Relaxed structures: amorphous B0.8Ba0.2O1.02N0.25 on 4H-SiC

The learned potential PET-MAD made the insulator by melting and quenching. DFT then relaxed each cell, the stacks only partly.

A periodic stack with two interfaces, and hydrogen caps where the channel is cut (B41Ba10C120H24N15O61Si120), relaxed in r2SCAN:
391
Lattice="9.2284 5.328 0 -9.2284 5.328 0 0 0 48.8837" pbc="T T T"
Si -9.191 5.337 0.013
Si -1.51 7.994 0.034
Si -1.544 2.665 0.054
Si 0.019 5.288 0.087
Si 3.026 5.371 0.078
Si 6.153 5.359 0.062
C -4.626 4.433 0.454
C -3.082 7.108 0.537
C 0.025 1.801 0.577
C -1.542 4.437 0.649
C 4.596 4.455 0.61
C 7.699 4.455 0.608
C -6.152 7.081 0.638
C 3.052 7.144 0.609
C -3.068 1.788 0.69
C 1.543 4.437 0.747
C -0.013 7.071 0.669
C 1.528 9.744 0.651
Si -4.618 4.437 2.449
Si -3.076 1.781 2.539
Si 0.009 1.783 2.499
Si -1.54 4.44 2.523
Si 4.607 4.441 2.511
Si 7.695 4.444 2.511
Si -6.156 7.098 2.511
Si -3.079 7.098 2.482
Si 0.001 7.095 2.534
Si 3.069 7.117 2.508
Si 1.54 9.761 2.516
Si 1.539 4.435 2.568
C -1.538 0.888 3.142
C 1.538 0.888 3.142
C -6.152 3.552 3.142
C -3.076 3.552 3.142
C 0 3.552 3.142
C 3.076 3.552 3.142
C 6.152 3.552 3.142
C -4.614 6.216 3.142
C -1.538 6.216 3.142
C 1.538 6.216 3.142
C 4.614 6.216 3.142
C 0 8.88 3.142
Si -1.538 0.888 5.036
Si 1.538 0.888 5.036
Si -6.152 3.552 5.036
Si -3.076 3.552 5.036
Si 0 3.552 5.036
Si 3.076 3.552 5.036
Si 6.152 3.552 5.036
Si -4.614 6.216 5.036
Si -1.538 6.216 5.036
Si 1.538 6.216 5.036
Si 4.614 6.216 5.036
Si 0 8.88 5.036
C -3.076 1.776 5.666
C 0 1.776 5.666
C 3.076 1.776 5.666
C -7.69 4.44 5.666
C -4.614 4.44 5.666
C -1.538 4.44 5.666
C 1.538 4.44 5.666
C 4.614 4.44 5.666
C 7.69 4.44 5.666
C -3.076 7.104 5.666
C 0 7.104 5.666
C 3.076 7.104 5.666
Si -3.076 1.776 7.554
Si 0 1.776 7.554
Si 3.076 1.776 7.554
Si -7.69 4.44 7.554
Si -4.614 4.44 7.554
Si -1.538 4.44 7.554
Si 1.538 4.44 7.554
Si 4.614 4.44 7.554
Si 7.69 4.44 7.554
Si -3.076 7.104 7.554
Si 0 7.104 7.554
Si 3.076 7.104 7.554
C 0 0 8.178
C -4.614 2.664 8.178
C -1.538 2.664 8.178
C 1.538 2.664 8.178
C 4.614 2.664 8.178
C -6.152 5.328 8.178
C -3.076 5.328 8.178
C 0 5.328 8.178
C 3.076 5.328 8.178
C 6.152 5.328 8.178
C -1.538 7.992 8.178
C 1.538 7.992 8.178
Si 0 0 10.071
Si -4.614 2.664 10.071
Si -1.538 2.664 10.071
Si 1.538 2.664 10.071
Si 4.614 2.664 10.071
Si -6.152 5.328 10.071
Si -3.076 5.328 10.071
Si 0 5.328 10.071
Si 3.076 5.328 10.071
Si 6.152 5.328 10.071
Si -1.538 7.992 10.071
Si 1.538 7.992 10.071
C -3.076 1.776 10.702
C 0 1.776 10.702
C 3.076 1.776 10.702
C -7.69 4.44 10.702
C -4.614 4.44 10.702
C -1.538 4.44 10.702
C 1.538 4.44 10.702
C 4.614 4.44 10.702
C 7.69 4.44 10.702
C -3.076 7.104 10.702
C 0 7.104 10.702
C 3.076 7.104 10.702
H -3.076 1.776 11.772
H 0 1.776 11.772
H 3.076 1.776 11.772
H -7.69 4.44 11.772
H -4.614 4.44 11.772
H -1.538 4.44 11.772
H 1.538 4.44 11.772
H 4.614 4.44 11.772
H 7.69 4.44 11.772
H -3.076 7.104 11.772
H 0 7.104 11.772
H 3.076 7.104 11.772
H -3.076 1.776 15.632
H 0 1.776 15.632
H 3.076 1.776 15.632
H -7.69 4.44 15.632
H -4.614 4.44 15.632
H -1.538 4.44 15.632
H 1.538 4.44 15.632
H 4.614 4.44 15.632
H 7.69 4.44 15.632
H -3.076 7.104 15.632
H 0 7.104 15.632
H 3.076 7.104 15.632
C -3.076 1.776 16.702
C 0 1.776 16.702
C 3.076 1.776 16.702
C -7.69 4.44 16.702
C -4.614 4.44 16.702
C -1.538 4.44 16.702
C 1.538 4.44 16.702
C 4.614 4.44 16.702
C 7.69 4.44 16.702
C -3.076 7.104 16.702
C 0 7.104 16.702
C 3.076 7.104 16.702
Si 0 0 17.333
Si -4.614 2.664 17.333
Si -1.538 2.664 17.333
Si 1.538 2.664 17.333
Si 4.614 2.664 17.333
Si -6.152 5.328 17.333
Si -3.076 5.328 17.333
Si 0 5.328 17.333
Si 3.076 5.328 17.333
Si 6.152 5.328 17.333
Si -1.538 7.992 17.333
Si 1.538 7.992 17.333
C 0 0 19.227
C -4.614 2.664 19.227
C -1.538 2.664 19.227
C 1.538 2.664 19.227
C 4.614 2.664 19.227
C -6.152 5.328 19.227
C -3.076 5.328 19.227
C 0 5.328 19.227
C 3.076 5.328 19.227
C 6.152 5.328 19.227
C -1.538 7.992 19.227
C 1.538 7.992 19.227
Si -3.076 1.776 19.85
Si 0 1.776 19.85
Si 3.076 1.776 19.85
Si -7.69 4.44 19.85
Si -4.614 4.44 19.85
Si -1.538 4.44 19.85
Si 1.538 4.44 19.85
Si 4.614 4.44 19.85
Si 7.69 4.44 19.85
Si -3.076 7.104 19.85
Si 0 7.104 19.85
Si 3.076 7.104 19.85
C -3.076 1.776 21.738
C 0 1.776 21.738
C 3.076 1.776 21.738
C -7.69 4.44 21.738
C -4.614 4.44 21.738
C -1.538 4.44 21.738
C 1.538 4.44 21.738
C 4.614 4.44 21.738
C 7.69 4.44 21.738
C -3.076 7.104 21.738
C 0 7.104 21.738
C 3.076 7.104 21.738
Si -1.538 0.888 22.369
Si 1.538 0.888 22.369
Si -6.152 3.552 22.369
Si -3.076 3.552 22.369
Si 0 3.552 22.369
Si 3.076 3.552 22.369
Si 6.152 3.552 22.369
Si -4.614 6.216 22.369
Si -1.538 6.216 22.369
Si 1.538 6.216 22.369
Si 4.614 6.216 22.369
Si 0 8.88 22.369
C -1.538 0.888 24.262
C 1.538 0.888 24.262
C -6.152 3.552 24.262
C -3.076 3.552 24.262
C 0 3.552 24.262
C 3.076 3.552 24.262
C 6.152 3.552 24.262
C -4.614 6.216 24.262
C -1.538 6.216 24.262
C 1.538 6.216 24.262
C 4.614 6.216 24.262
C 0 8.88 24.262
Si 7.687 4.439 24.838
Si -3.073 1.774 24.9
Si -0.007 1.776 24.896
Si 3.08 1.777 24.862
Si -4.622 4.445 24.872
Si 1.535 4.433 24.896
Si 4.615 4.434 24.906
Si -1.533 4.454 24.931
Si -3.069 7.097 24.889
Si 0.01 7.104 24.921
Si 3.08 7.106 24.908
Si 1.526 9.764 24.856
C 7.669 4.432 26.66
C -4.655 4.464 26.742
C -6.139 7.109 26.735
C 1.486 9.772 26.709
C -3.07 1.779 26.795
C -0.013 1.775 26.788
C 1.546 4.415 26.777
C 4.622 4.417 26.824
C -3.049 7.088 26.788
C 3.097 7.115 26.82
C -1.528 4.49 26.869
C 0.04 7.115 26.88
Si -6.242 5.345 27.31
Si 9.152 5.309 27.346
Si 1.546 2.631 27.351
Si -4.587 2.704 27.362
Si -3.134 5.324 27.445
Si 6.18 5.31 27.366
Si -4.59 7.942 27.371
Si -1.528 8.035 27.366
Si 1.591 8.058 27.422
Si -1.538 2.698 27.474
Si 0.082 5.325 27.494
Si 3.084 5.313 27.459
O 1.626 2.398 29.005
O -4.484 2.97 28.998
O 6.404 5.128 28.996
O 8.87 5.16 28.966
N -6.636 5.401 29.023
O -4.51 7.639 29.033
O -1.545 8.315 28.988
O -1.597 2.841 29.051
N 3.002 5.223 29.131
O 1.806 8.349 29.089
N -3.551 5.304 29.206
O 0.463 5.353 29.16
B -1.556 9.74 29.512
B 1.958 1.23 29.638
B -6.89 4.131 29.713
B 1.761 5.12 29.723
B -3.994 4 29.769
B -4.189 6.488 29.767
Ba 4.822 4.263 30.948
O 7.633 4.43 30.902
N 1.606 1.081 31.029
Ba -1.248 1.592 31.002
O -4.152 3.737 31.129
O 1.796 4.773 31.118
O -4.566 6.572 31.093
N -6.594 4.098 31.175
Ba -0.513 7.381 31.238
B -5.375 3.347 31.694
B -7.013 5.303 31.774
B 1.084 4.115 32.053
B 1.818 1.728 32.306
B -3.755 6.684 32.258
O -2.814 7.599 32.282
O -0.152 4.581 32.386
O 1.652 3.007 32.688
N 3.719 7.687 32.698
O -6.989 5.939 33.059
B 2.443 7.522 33.062
B -1.153 4.111 33.261
O -4.154 5.882 33.318
O 1.245 7.378 33.423
N -1.309 2.749 33.502
O -1.947 5.143 33.698
B -3.337 5.028 34.041
B -1.917 2.1 34.476
O -3.817 4.282 35.003
O 1.57 4.747 35.027
O 6.851 6.654 35.351
B 1.541 3.572 35.468
Ba -0.204 6.559 35.594
O 1.562 2.381 35.89
Ba -5.429 6.196 36.101
Ba 4.375 7.457 36.086
O -3.832 8.319 36.124
B -2.657 8.722 36.3
O -1.434 9.017 36.447
O -0.918 4.223 36.804
O 1.88 6.994 37.059
Ba -0.426 1.036 37.246
B -2.023 4.383 37.418
O -7.519 5.066 37.387
O -5.484 4.109 37.939
N -3.169 4.609 37.976
B 1.941 6.21 38.066
B -6.849 4.307 38.249
O 4.935 6.455 38.227
B -4.305 4.256 38.724
O 1.89 5.401 39.004
B 5.532 5.624 39.039
O 6.958 5.681 39.212
O 1.877 8.963 39.352
O -0.203 10.108 39.642
O 4.926 4.56 39.711
B 7.642 4.621 39.742
B 0.613 8.994 39.828
O -4.436 4.178 40.051
B 5.556 3.401 40.172
N -2.19 8.747 40.211
O -4.448 7.705 40.486
O 0.102 7.898 40.456
B -1.276 7.667 40.62
O -6.515 6.592 40.911
O -1.716 6.489 41.04
B -3.724 4.765 41.098
B -5.217 6.655 41.063
B -1.313 5.154 41.327
O -2.451 4.324 41.376
O -0.076 4.72 41.473
Ba 2.691 5.622 41.458
O 5 6.897 41.699
O -4.377 5.749 41.756
Ba 0.591 2.192 41.921
B 6.152 6.769 42.163
O -1.89 1.246 42.588
O 2.308 3.513 43.057
N 4.695 4.165 43.38
B 5.918 3.617 43.515
B 3.344 3.589 43.846
N -2.071 8.646 43.828
B -1.515 7.673 44.687
B 4.527 4.755 44.874
O -2.209 6.533 45.007
Ba 7.903 5.763 45.101
O -7.962 5.83 45.212
O -0.236 7.876 45.248
N 3.539 3.736 45.283
O -1.898 4.13 45.278
N 4.996 5.958 45.292
B -2.313 5.42 45.717
B 3.282 3.112 46.547
B -7.785 5.561 46.468
B -2.071 3.838 46.621
B 5.184 6.361 46.599
B -0.078 7.933 46.604
B 1.583 4.557 47.136
N -2.712 5.073 47.091
O 4.402 2.682 47.246
N 1.928 3.138 47.172
O -6.576 5.445 47.205
O 4.715 7.524 47.231
O 1.148 7.983 47.231
O -1.621 2.732 47.265
O 0.295 5.046 47.331
O -9.007 5.364 47.271
O 2.648 5.436 47.345
O 6.117 5.542 47.324
O -1.277 8.006 47.298
Si -6.228 5.329 48.805
Si -3.037 5.319 48.77
Si 4.628 7.925 48.828
Si 1.607 2.707 48.871
Si 4.577 2.664 48.876
Si 1.469 7.987 48.867

A periodic stack with two interfaces, and hydrogen caps where the channel is cut (B41Ba10C120H24N15O61Si120), relaxed in r2SCAN:
391
Lattice="9.2284 5.328 0 -9.2284 5.328 0 0 0 48.8439" pbc="T T T"
Si 1.604 2.664 -0.004
Si 4.584 2.683 0.036
Si 1.528 8.002 0.011
Si 3.069 5.348 0.095
Si 9.224 5.329 0.288
C -4.629 4.42 0.521
C -1.539 9.716 0.529
C 0.004 1.793 0.584
C -1.551 4.434 0.596
C 1.531 4.43 0.612
C -7.664 4.474 0.586
C 6.141 7.049 0.57
C -3.1 7.109 0.641
C 0.014 7.106 0.648
C 3.085 1.788 0.712
C 4.587 4.441 0.705
C 3.05 7.121 0.686
Si 0.004 1.785 2.526
Si 3.084 1.78 2.539
Si -7.679 4.447 2.526
Si -4.616 4.438 2.469
Si -1.543 4.443 2.482
Si 1.538 4.438 2.502
Si 4.606 4.441 2.542
Si -3.078 7.102 2.506
Si 0.001 7.099 2.504
Si 3.069 7.104 2.536
Si 6.144 7.093 2.484
Si -1.542 9.752 2.514
C -1.538 0.888 3.142
C 1.538 0.888 3.142
C -6.152 3.552 3.142
C -3.076 3.552 3.142
C 0 3.552 3.142
C 3.076 3.552 3.142
C 6.152 3.552 3.142
C -4.614 6.216 3.142
C -1.538 6.216 3.142
C 1.538 6.216 3.142
C 4.614 6.216 3.142
C 0 8.88 3.142
Si -1.538 0.888 5.036
Si 1.538 0.888 5.036
Si -6.152 3.552 5.036
Si -3.076 3.552 5.036
Si 0 3.552 5.036
Si 3.076 3.552 5.036
Si 6.152 3.552 5.036
Si -4.614 6.216 5.036
Si -1.538 6.216 5.036
Si 1.538 6.216 5.036
Si 4.614 6.216 5.036
Si 0 8.88 5.036
C -3.076 1.776 5.666
C 0 1.776 5.666
C 3.076 1.776 5.666
C -7.69 4.44 5.666
C -4.614 4.44 5.666
C -1.538 4.44 5.666
C 1.538 4.44 5.666
C 4.614 4.44 5.666
C 7.69 4.44 5.666
C -3.076 7.104 5.666
C 0 7.104 5.666
C 3.076 7.104 5.666
Si -3.076 1.776 7.554
Si 0 1.776 7.554
Si 3.076 1.776 7.554
Si -7.69 4.44 7.554
Si -4.614 4.44 7.554
Si -1.538 4.44 7.554
Si 1.538 4.44 7.554
Si 4.614 4.44 7.554
Si 7.69 4.44 7.554
Si -3.076 7.104 7.554
Si 0 7.104 7.554
Si 3.076 7.104 7.554
C 0 0 8.178
C -4.614 2.664 8.178
C -1.538 2.664 8.178
C 1.538 2.664 8.178
C 4.614 2.664 8.178
C -6.152 5.328 8.178
C -3.076 5.328 8.178
C 0 5.328 8.178
C 3.076 5.328 8.178
C 6.152 5.328 8.178
C -1.538 7.992 8.178
C 1.538 7.992 8.178
Si 0 0 10.071
Si -4.614 2.664 10.071
Si -1.538 2.664 10.071
Si 1.538 2.664 10.071
Si 4.614 2.664 10.071
Si -6.152 5.328 10.071
Si -3.076 5.328 10.071
Si 0 5.328 10.071
Si 3.076 5.328 10.071
Si 6.152 5.328 10.071
Si -1.538 7.992 10.071
Si 1.538 7.992 10.071
C -3.076 1.776 10.702
C 0 1.776 10.702
C 3.076 1.776 10.702
C -7.69 4.44 10.702
C -4.614 4.44 10.702
C -1.538 4.44 10.702
C 1.538 4.44 10.702
C 4.614 4.44 10.702
C 7.69 4.44 10.702
C -3.076 7.104 10.702
C 0 7.104 10.702
C 3.076 7.104 10.702
H -3.076 1.776 11.772
H 0 1.776 11.772
H 3.076 1.776 11.772
H -7.69 4.44 11.772
H -4.614 4.44 11.772
H -1.538 4.44 11.772
H 1.538 4.44 11.772
H 4.614 4.44 11.772
H 7.69 4.44 11.772
H -3.076 7.104 11.772
H 0 7.104 11.772
H 3.076 7.104 11.772
H -3.076 1.776 15.632
H 0 1.776 15.632
H 3.076 1.776 15.632
H -7.69 4.44 15.632
H -4.614 4.44 15.632
H -1.538 4.44 15.632
H 1.538 4.44 15.632
H 4.614 4.44 15.632
H 7.69 4.44 15.632
H -3.076 7.104 15.632
H 0 7.104 15.632
H 3.076 7.104 15.632
C -3.076 1.776 16.702
C 0 1.776 16.702
C 3.076 1.776 16.702
C -7.69 4.44 16.702
C -4.614 4.44 16.702
C -1.538 4.44 16.702
C 1.538 4.44 16.702
C 4.614 4.44 16.702
C 7.69 4.44 16.702
C -3.076 7.104 16.702
C 0 7.104 16.702
C 3.076 7.104 16.702
Si 0 0 17.333
Si -4.614 2.664 17.333
Si -1.538 2.664 17.333
Si 1.538 2.664 17.333
Si 4.614 2.664 17.333
Si -6.152 5.328 17.333
Si -3.076 5.328 17.333
Si 0 5.328 17.333
Si 3.076 5.328 17.333
Si 6.152 5.328 17.333
Si -1.538 7.992 17.333
Si 1.538 7.992 17.333
C 0 0 19.227
C -4.614 2.664 19.227
C -1.538 2.664 19.227
C 1.538 2.664 19.227
C 4.614 2.664 19.227
C -6.152 5.328 19.227
C -3.076 5.328 19.227
C 0 5.328 19.227
C 3.076 5.328 19.227
C 6.152 5.328 19.227
C -1.538 7.992 19.227
C 1.538 7.992 19.227
Si -3.076 1.776 19.85
Si 0 1.776 19.85
Si 3.076 1.776 19.85
Si -7.69 4.44 19.85
Si -4.614 4.44 19.85
Si -1.538 4.44 19.85
Si 1.538 4.44 19.85
Si 4.614 4.44 19.85
Si 7.69 4.44 19.85
Si -3.076 7.104 19.85
Si 0 7.104 19.85
Si 3.076 7.104 19.85
C -3.076 1.776 21.738
C 0 1.776 21.738
C 3.076 1.776 21.738
C -7.69 4.44 21.738
C -4.614 4.44 21.738
C -1.538 4.44 21.738
C 1.538 4.44 21.738
C 4.614 4.44 21.738
C 7.69 4.44 21.738
C -3.076 7.104 21.738
C 0 7.104 21.738
C 3.076 7.104 21.738
Si -1.538 0.888 22.369
Si 1.538 0.888 22.369
Si -6.152 3.552 22.369
Si -3.076 3.552 22.369
Si 0 3.552 22.369
Si 3.076 3.552 22.369
Si 6.152 3.552 22.369
Si -4.614 6.216 22.369
Si -1.538 6.216 22.369
Si 1.538 6.216 22.369
Si 4.614 6.216 22.369
Si 0 8.88 22.369
C -1.538 0.888 24.262
C 1.538 0.888 24.262
C -6.152 3.552 24.262
C -3.076 3.552 24.262
C 0 3.552 24.262
C 3.076 3.552 24.262
C 6.152 3.552 24.262
C -4.614 6.216 24.262
C -1.538 6.216 24.262
C 1.538 6.216 24.262
C 4.614 6.216 24.262
C 0 8.88 24.262
Si -3.077 1.78 24.928
Si 0.003 1.773 24.916
Si 3.07 1.78 24.923
Si -7.686 4.443 24.873
Si -4.607 4.441 24.884
Si -1.539 4.434 24.875
Si 1.528 4.443 24.854
Si 4.611 4.444 24.867
Si -3.077 7.104 24.881
Si 0.011 7.108 24.89
Si 3.069 7.103 24.892
Si -1.539 9.756 24.909
C -1.54 4.435 26.717
C -7.671 4.458 26.716
C 1.515 4.452 26.706
C 4.595 4.458 26.736
C -0.009 1.753 26.822
C -4.601 4.45 26.767
C -3.09 7.106 26.762
C 0.036 7.127 26.782
C 3.061 7.099 26.79
C -1.546 9.737 26.847
C 3.066 1.808 26.904
C 6.134 7.105 26.896
Si -0.005 5.341 27.342
Si 3.03 5.316 27.328
Si 1.474 2.723 27.438
Si 4.643 2.708 27.392
Si -6.144 5.317 27.401
Si -3.059 5.318 27.364
Si 6.127 5.301 27.4
Si -1.527 7.921 27.412
Si 4.562 8.018 27.418
Si 1.566 8.05 27.448
Si 0.033 10.616 27.407
Si -1.535 2.679 27.512
O -4.948 2.86 29.033
O 4.771 2.987 29.037
O -6.076 5.096 29.024
O 2.898 5.122 28.988
O -2.775 5.467 29.007
O -1.44 7.433 29.024
O 0.126 10.359 29.031
N 1.235 3.198 29.14
O 5.963 5.119 29.061
N -0.276 5.232 29.123
N -1.318 2.84 29.182
B -1.523 6.035 29.175
N 1.717 8.367 29.16
B -0.219 3.707 29.277
B -6.085 3.678 29.58
B 5.204 4.137 29.67
B 2.203 4.151 29.682
B 0.698 9.291 29.778
Ba -3.292 2.06 30.999
O -5.909 3.81 30.986
O 2.473 4.051 31.04
O 4.843 4.357 30.966
O 0.506 9.296 31.086
Ba -7.265 6.266 31.234
B 3.766 3.588 31.466
Ba 1.422 6.96 31.622
O 3.863 2.499 32.167
B -5.75 3.78 32.418
O -2.617 4.121 32.545
B -1.534 4.76 32.502
O -0.473 5.428 32.478
O 3.758 7.845 32.872
O -5.982 4.926 33.088
O 6.491 5.663 33.138
B 6.757 4.423 33.247
O -2.235 8.535 33.428
Ba -4.114 6.699 34.115
O 2.158 5.317 34.606
O 3.901 3.731 34.862
B 2.623 3.984 34.904
Ba 4.6 6.549 34.857
O 0.779 7.153 34.888
B 0.933 5.776 35.01
O 1.591 3.1 35.243
N -0.061 4.913 35.582
B -0.274 7.745 35.565
B 0.286 3.459 35.653
B -1.343 5.569 35.833
O -2.584 5.07 35.923
O -1.345 6.972 35.897
O -4.865 4.484 36.024
O -0.124 9.031 35.989
N -0.536 2.432 36.119
B -3.616 4.074 36.196
Ba -7.175 5.776 36.281
B -1.829 2.573 36.372
N -3.144 2.735 36.513
O 7.118 4.392 37.11
B -0.685 9.658 37.123
B 6.072 4.037 37.782
O -5.845 7.278 37.764
O 0.086 10.236 38.005
N 4.989 3.772 38.424
B 4.159 2.604 38.597
O -0.861 7.513 38.87
B -0.469 6.386 39.176
O 0.144 5.267 39.373
N -1.652 3.65 39.656
B -0.304 3.933 39.69
B -2.869 3.335 39.846
O -4.106 2.96 40.03
N 0.762 3.063 40.004
O -4.998 5.111 39.989
O -5.108 7.492 39.994
B 1.423 1.991 40.084
B -5.682 6.257 40.075
B -5.259 3.768 40.274
O -7.1 6.22 40.264
Ba 0.367 9.346 40.47
O 2.886 8.568 40.781
Ba 3.489 4.635 41.108
O -0.165 7.185 41.722
B 0.56 6.277 42.191
O -0.668 1.105 42.501
O 1.37 5.381 42.55
O -2.604 2.605 42.696
B -1.317 2.262 42.906
O -8.126 4.853 42.983
O 4.393 5.485 43.193
B 0.069 0.39 43.367
O 3.953 3.165 43.416
O -2.569 4.979 43.352
Ba -5.194 3.09 43.555
O -0.77 3.238 43.704
B -2.199 3.722 43.727
N -4.682 6.115 43.791
B 4.407 4.388 43.963
B -3.353 5.902 44.093
B -5.374 7.254 44.194
B 1.046 9.93 44.413
O 0.011 0.172 44.733
O -2.853 3.305 45.013
O 1.826 9.088 45.024
O -2.634 6.566 45.108
O 2.947 2.052 45.232
Ba 1.398 4.369 45.197
O 4.755 4.429 45.287
O 0.383 7.232 45.443
O 2.821 7.032 45.515
B 1.588 7.869 45.848
B -2.244 2.952 46.102
B -2.533 6.538 46.457
B -0.31 6.711 46.55
B 4.998 3.953 46.551
B 3.115 1.934 46.669
B 3.499 6.755 46.675
N -1.563 2.571 47.117
N 0.111 5.501 47.117
N -1.532 7.429 47.09
O 1.854 2.595 47.23
N 4.383 2.795 47.159
O 5.914 4.779 47.242
O -3.133 5.511 47.178
O -6.081 5.864 47.184
O 4.41 7.646 47.196
O 3.169 5.568 47.296
O 1.609 8.196 47.255
Si -1.566 2.658 48.785
Si 6.093 5.231 48.809
Si -3.083 5.347 48.814
Si 0.004 5.331 48.776
Si -6.123 5.434 48.756
Si -1.537 7.859 48.759
Si 4.584 7.932 48.835
